Relaxed surfaces of Ba3RbHf3O8F3 (P4/nmm)

Miller indices refer to the conventional cell with roughly a = 4.2 Å, c = 31.8 Å. A slab's termination, or an adsorbate's site, needn't be the most stable one. Unless it was free, the lattice is the bulk crystal's, which may come from another functional.

A (001) slab (6 Ba, 6 F, 6 Hf, 16 O and 2 Rb atoms), relaxed in r2SCAN+rVV10:
36
Lattice="4.1541 0 0 0 4.1541 0 0 0 44.741" pbc="T T F"
Rb 1.039 1.039 7.983
F 3.116 3.116 7.957
O 3.116 1.039 10.08
O 1.039 3.116 10.08
Hf 3.116 3.116 10.097
Ba 1.039 1.039 12.118
O 3.116 3.116 12.137
O 3.116 1.039 14.227
O 1.039 3.116 14.227
Hf 3.116 3.116 14.224
Ba 1.039 1.039 16.341
O 3.116 3.116 16.308
O 3.116 1.039 18.402
O 1.039 3.116 18.402
Hf 3.116 3.116 18.352
F 3.116 3.116 20.426
Ba 1.039 1.039 20.813
F 3.116 1.039 22.371
F 1.039 3.116 22.371
Ba 3.116 3.116 23.928
F 1.039 1.039 24.315
O 3.116 1.039 26.339
O 1.039 3.116 26.339
Hf 1.039 1.039 26.389
O 1.039 1.039 28.433
Ba 3.116 3.116 28.4
Hf 1.039 1.039 30.517
O 3.116 1.039 30.514
O 1.039 3.116 30.514
O 1.039 1.039 32.604
Ba 3.116 3.116 32.623
Hf 1.039 1.039 34.644
O 3.116 1.039 34.661
O 1.039 3.116 34.661
F 1.039 1.039 36.784
Rb 3.116 3.116 36.758

A (001) slab (12 Ba, 12 F, 12 Hf, 32 O and 4 Rb atoms), relaxed in r2SCAN+rVV10 with the first 38 atoms held:
72
Lattice="4.1541 0 0 0 4.1541 0 0 0 76.3965" pbc="T T F"
F 3.116 1.039 22.371
F 1.039 3.116 22.371
Ba 3.116 3.116 23.929
F 1.039 1.039 24.317
O 3.116 1.039 26.338
O 1.039 3.116 26.338
Hf 1.039 1.039 26.388
O 1.039 1.039 28.433
Ba 3.116 3.116 28.399
Hf 1.039 1.039 30.517
O 3.116 1.039 30.515
O 1.039 3.116 30.515
O 1.039 1.039 32.605
Ba 3.116 3.116 32.627
Hf 1.039 1.039 34.641
O 3.116 1.039 34.661
O 1.039 3.116 34.661
F 1.039 1.039 36.791
Rb 3.116 3.116 36.772
Rb 1.039 1.039 39.624
F 3.116 3.116 39.606
O 3.116 1.039 41.736
O 1.039 3.116 41.736
Hf 3.116 3.116 41.756
Ba 1.039 1.039 43.769
O 3.116 3.116 43.792
O 3.116 1.039 45.882
O 1.039 3.116 45.882
Hf 3.116 3.116 45.88
Ba 1.039 1.039 47.997
O 3.116 3.116 47.964
Hf 3.116 3.116 50.009
O 3.116 1.039 50.059
O 1.039 3.116 50.059
F 3.116 3.116 52.08
Ba 1.039 1.039 52.467
F 3.116 1.039 54.026
F 1.039 3.116 54.026
Rb 1.039 1.039 7.983
F 3.116 3.116 7.957
O 3.116 1.039 10.08
O 1.039 3.116 10.08
Hf 3.116 3.116 10.097
Ba 1.039 1.039 12.118
O 3.116 3.116 12.137
O 3.116 1.039 14.227
O 1.039 3.116 14.227
Hf 3.116 3.116 14.224
Ba 1.039 1.039 16.341
O 3.116 3.116 16.308
O 3.116 1.039 18.402
O 1.039 3.116 18.402
Hf 3.116 3.116 18.352
F 3.116 3.116 20.426
Ba 1.039 1.039 20.813
Ba 3.116 3.116 55.584
F 1.039 1.039 55.971
Hf 1.039 1.039 58.045
O 3.116 1.039 57.994
O 1.039 3.116 57.994
O 1.039 1.039 60.089
Ba 3.116 3.116 60.055
Hf 1.039 1.039 62.173
O 3.116 1.039 62.17
O 1.039 3.116 62.17
O 1.039 1.039 64.26
Ba 3.116 3.116 64.279
Hf 1.039 1.039 66.299
O 3.116 1.039 66.317
O 1.039 3.116 66.317
F 1.039 1.039 68.439
Rb 3.116 3.116 68.413
